Relaxed surfaces of PdSiTe2 (I-42d)

Miller indices refer to the conventional cell with roughly a = 6.1 Å, c = 11.8 Å. A slab's termination, or an adsorbate's site, needn't be the most stable one. Unless it was free, the lattice is the bulk crystal's, which may come from another functional.

A (211) slab (8 Pd, 8 Si and 16 Te atoms), relaxed in r2SCAN with the first 14 atoms held:
32
Lattice="7.3311 0 0 -0.2494 11.304 0 0 0 25.8722" pbc="T T F"
Te 6.013 3.203 10.773
Si 7.082 9.665 11.12
Te 4.625 10.456 11.459
Pd 5.943 5.624 11.783
Te 3.471 6.434 12.13
Pd 4.804 1.583 12.446
Te 2.332 2.403 12.77
Si 3.416 8.846 13.11
Te 0.959 9.647 13.426
Si 2.277 4.805 13.773
Te 7.151 5.596 14.112
Pd 1.139 0.764 14.436
Te 5.998 1.574 14.783
Pd 7.082 8.026 15.1
Te 5.056 0.519 7.951
Te 2.51 4.228 8.372
Si 4.777 2.928 8.476
Pd 2.722 1.604 8.966
Te 1.471 10.402 9.335
Pd 7.284 0.977 9.797
Te 6.76 7.397 9.962
Pd 0.866 5.012 10.344
Si 1.334 2.745 10.435
Te 4.437 8.642 15.412
Pd 2.076 6.401 15.532
Te 3.54 4.257 16.037
Si 6.149 3.961 16.092
Si 4.451 11.103 16.235
Te 2.248 0.331 16.835
Si 0.358 9.571 16.859
Te 0.803 7.347 17.739
Te 5.901 10.757 18.257

A (101) slab (12 Pd, 12 Si and 24 Te atoms), relaxed in r2SCAN:
48
Lattice="6.0867 0 0 0 13.339 0 0 0 30.5283" pbc="T T F"
Te 4.563 11.191 7.317
Te 4.909 6.783 8.367
Te 1.527 0.525 8.526
Pd 5.26 9.24 9.223
Si 3.26 11.99 9.162
Pd 1.445 3.11 9.47
Si 0.334 5.154 9.538
Te 4.597 3.211 9.721
Te 1.679 10.048 9.873
Si 3.492 8.289 10.303
Si 0.045 1.282 10.494
Te 1.802 6.279 11.292
Te 4.601 12.634 11.295
Pd 2.927 3.934 11.675
Pd 6.047 10.492 11.77
Te 1.541 1.883 12.576
Te 4.641 8.478 12.639
Pd 0.092 6.436 13.331
Pd 2.991 13.184 13.295
Te 4.564 4.432 13.84
Te 1.507 11.127 13.861
Si 0.052 2.511 14.612
Si 3.099 9.191 14.608
Te 4.659 0.469 15.215
Te 1.616 7.178 15.313
Si 3.095 5.136 15.916
Si 0.055 11.795 15.92
Te 1.52 3.215 16.688
Te 4.55 9.859 16.667
Pd 3.136 1.211 17.197
Pd 6.034 7.802 17.233
Te 1.598 12.508 17.889
Te 4.585 5.764 17.952
Pd 3.003 10.495 18.758
Pd 5.971 3.713 18.853
Te 4.846 1.368 19.237
Te 1.558 8.352 19.233
Si 3.088 6.365 20.034
Si 0.448 12.697 20.226
Te 4.723 10.938 20.655
Te 1.554 4.436 20.808
Si 3.377 2.493 20.991
Pd 4.488 4.537 21.059
Pd 2.216 11.746 21.306
Si 0.217 8.996 21.366
Te 4.571 7.122 22.003
Te 1.866 0.864 22.162
Te 1.52 9.795 23.211

A (211) slab (16 Pd, 16 Si and 32 Te atoms), relaxed in r2SCAN with the first 22 atoms held:
64
Lattice="11.3067 0 0 0.3234 14.6586 0 0 0 24.8928" pbc="T T F"
Te 6.518 3.717 10.804
Te 6.679 11.046 10.804
Pd 1.638 2.491 11.12
Pd 1.8 9.821 11.12
Te 2.512 4.944 11.444
Te 2.674 12.274 11.444
Si 8.93 3.719 11.783
Si 9.092 11.048 11.783
Te 9.785 6.158 12.099
Te 9.947 13.487 12.099
Si 4.915 4.946 12.446
Si 5.077 12.276 12.446
Te 5.599 0.056 12.786
Te 5.76 7.385 12.786
Pd 0.9 6.174 13.11
Pd 1.062 13.503 13.11
Te 1.603 1.298 13.457
Te 1.764 8.627 13.457
Pd 8.03 0.072 13.773
Pd 8.192 7.402 13.773
Te 8.904 2.525 14.097
Te 9.066 9.855 14.097
Te 4.105 4.762 7.526
Te 4.053 11.908 7.764
Te 0.626 6.665 8.092
Te 0.704 13.952 8.215
Te 7.797 7.138 8.557
Te 7.818 14.556 8.596
Si 2.039 10.489 8.772
Pd 11.234 11.532 8.809
Pd 11.192 4.323 8.967
Si 3.012 6.17 9.187
Si 3.185 13.748 9.316
Te 3.422 1.547 9.414
Pd 5.661 5.805 9.363
Si 9.856 6.074 9.497
Te 3.741 8.59 9.523
Pd 5.585 13.254 9.509
Si 9.826 13.337 9.475
Te 10.361 2.29 10.292
Te 10.445 9.564 10.292
Pd 5.864 1.132 10.384
Pd 6.307 8.391 10.398
Pd 6.693 5.088 14.016
Pd 6.633 12.512 14.2
Si 3.995 1.126 14.637
Si 4.165 8.458 14.569
Te 4.486 3.798 14.761
Te 4.448 11.133 14.818
Pd 3.03 6.465 15.002
Si 11.416 9.839 15.05
Pd 2.978 13.803 15.01
Si 11.293 2.572 15.076
Te 0.627 12.352 15.543
Si 9.908 14.062 15.537
Te 0.655 5.014 15.576
Te 8.074 6.222 16.149
Te 7.715 13.546 16.441
Te 4.025 0.342 16.936
Te 10.782 1.104 17.034
Te 4.329 7.615 17.073
Te 11.359 8.608 17.25
Si 10.409 6.191 17.409
Si 6.72 7.362 17.934

A (312) slab (12 Pd, 12 Si and 24 Te atoms), relaxed in r2SCAN with the first 24 atoms held:
48
Lattice="7.3311 0 0 -2.7762 16.3807 0 0 0 27.538" pbc="T T F"
Te 6.013 2.573 11.244
Te -0.194 6.685 11.254
Te 0.944 10.767 11.276
Te 2.098 14.845 11.265
Pd 4.804 0.703 12.633
Pd 5.943 4.798 12.633
Si -0.249 8.893 12.633
Si 0.889 12.988 12.633
Te 2.332 1.459 13.085
Te 3.471 5.541 13.106
Te 4.625 9.619 13.096
Te -1.568 13.727 13.074
Si 2.277 3.667 14.464
Si 3.416 7.762 14.464
Pd 4.555 11.857 14.464
Pd -1.637 15.952 14.464
Te 5.998 0.315 14.937
Te -0.18 4.393 14.927
Te 0.959 8.501 14.905
Te 2.083 12.614 14.916
Si 5.943 2.536 16.295
Pd -0.249 6.631 16.295
Pd 0.889 10.726 16.295
Si 2.028 14.822 16.295
Te 4.834 0.32 7.54
Te 4.318 11.537 8.787
Te 2.823 3.917 8.899
Te -1.557 15.281 8.909
Pd 2.571 1.249 9.104
Si 4.763 2.214 9.059
Pd 7 1.145 9.257
Si 4.213 13.611 10.032
Si 1.29 2.294 10.731
Pd -1.455 12.184 10.914
Pd 1.613 4.562 11.141
Pd 3.386 12.751 12.143
Pd 2.074 5.027 16.431
Te 3.455 2.819 16.649
Te 4.415 7.145 16.702
Te -1.594 11.384 16.679
Te -0.459 15.381 16.775
Si 4.409 9.447 17.894
Si 0.334 7.878 18.293
Si -1.571 13.497 18.27
Te 3.318 14.346 18.421
Te 1.978 9.905 18.6
Te 0.78 5.546 18.787
Te -1.468 8.825 19.841

A (111) slab (12 Pd, 12 Si and 24 Te atoms), relaxed in r2SCAN with the first 20 atoms held:
48
Lattice="8.608 0 0 -4.304 12.6256 0 0 0 25.9246" pbc="T T F"
Pd 2.152 2.056 10.692
Si 6.456 2.056 10.692
Te -2.165 9.768 11.186
Te 2.165 9.759 11.21
Pd 0 11.158 11.704
Si 4.304 11.158 11.704
Te 0.013 6.245 12.198
Te 4.291 6.236 12.221
Pd -2.152 7.635 12.715
Si 2.152 7.635 12.715
Te 2.165 2.713 13.233
Te 6.443 2.721 13.209
Pd 0 4.112 13.727
Si 4.304 4.112 13.727
Te -0.013 11.815 14.244
Te 4.317 11.824 14.221
Si 2.152 0.589 14.738
Pd 6.456 0.589 14.738
Te 2.139 8.301 15.232
Te -2.139 8.292 15.256
Te -1.685 11.163 7.27
Te 2.513 10.696 7.427
Te 4.73 7.446 7.582
Si 0.604 12.302 7.756
Te 0.152 7.66 8.338
Si -2.151 9.003 8.601
Pd 2.877 8.555 9.002
Pd 4.718 10.699 9.147
Te 2.15 4.227 9.165
Te 6.46 4.223 9.232
Pd 4.282 5.852 9.616
Si 0.083 5.518 9.709
Te 0.016 0.683 10.216
Te 4.357 0.661 10.169
Pd 2.521 5.671 14.373
Pd 3.926 2.303 15.34
Si -0.134 9.79 15.907
Pd 4.376 9.902 16.135
Te 0.151 4.677 16.319
Te 4.497 4.871 16.268
Si -1.937 6.166 16.946
Te 2.214 1.103 17.228
Te 6.69 0.998 17.365
Pd -1.612 10.85 17.386
Si 2.993 11.141 17.578
Si 0.118 2.558 17.964
Te 0.75 10.076 18.343
Te 4.804 10.023 18.823
